Relaxed structures: P4/nmm BiOCl(001) on R3m BaTiO3(11-20)

3 cells of BiOCl(001) on 2 of BaTiO3(11-20), with [100] along [1-10-1]; the film is strained by +2.8% and −3.0% in the plane and +0.4% along its normal. The learned potential PET-MAD placed the film on the substrate, for up to three pairs of terminations. DFT then relaxed up to 6 Å on each side of the interface, with the rest of the substrate held and the rest of the film rigid, and the same atoms of each slab alone.

The strained slab of P4/nmm BiOCl(001) alone (18 Bi, 18 Cl and 18 O atoms), relaxed in r2SCAN+rVV10:
54
Lattice="4.0016 0 0 0.0307 11.3289 0 0 0 33.6" pbc="T T F"
Cl 3.977 1.955 6.784
Cl 3.987 5.732 6.784
Cl 3.998 9.508 6.784
Bi 1.966 0.063 8.163
Bi 1.977 3.84 8.163
Bi 1.987 7.616 8.163
O 3.972 0.065 9.392
O 1.976 1.954 9.448
O 3.982 3.842 9.392
O 1.986 5.731 9.448
O 3.992 7.618 9.392
O 1.996 9.507 9.448
Bi 3.975 1.955 10.673
Bi 3.985 5.731 10.673
Bi 3.995 9.507 10.673
Cl 1.973 0.063 12.012
Cl 1.983 3.839 12.012
Cl 1.994 7.615 12.012
Cl 3.978 1.954 14.202
Cl 3.989 5.73 14.202
Cl 3.999 9.507 14.202
Bi 1.972 0.065 15.538
Bi 1.982 3.842 15.538
Bi 1.992 7.618 15.538
O 3.973 0.063 16.775
O 1.978 1.954 16.826
O 3.983 3.84 16.775
O 1.988 5.731 16.826
O 3.994 7.616 16.775
O 1.998 9.507 16.826
Bi 3.979 1.951 18.063
Bi 3.989 5.728 18.063
Bi 3.999 9.504 18.063
Cl 1.973 0.063 19.398
Cl 1.983 3.839 19.398
Cl 1.994 7.615 19.398
Cl 3.978 1.954 21.587
Cl 3.989 5.73 21.587
Cl 3.999 9.507 21.587
Bi 1.967 0.069 22.927
Bi 1.977 3.846 22.927
Bi 1.988 7.622 22.927
O 3.971 0.069 24.151
O 1.974 1.956 24.209
O 3.981 3.845 24.151
O 1.984 5.732 24.209
O 3.991 7.622 24.151
O 1.995 9.509 24.209
Bi 3.97 1.954 25.437
Bi 3.981 5.73 25.437
Bi 3.991 9.506 25.437
Cl 1.971 0.068 26.816
Cl 1.981 3.844 26.816
Cl 1.991 7.62 26.816
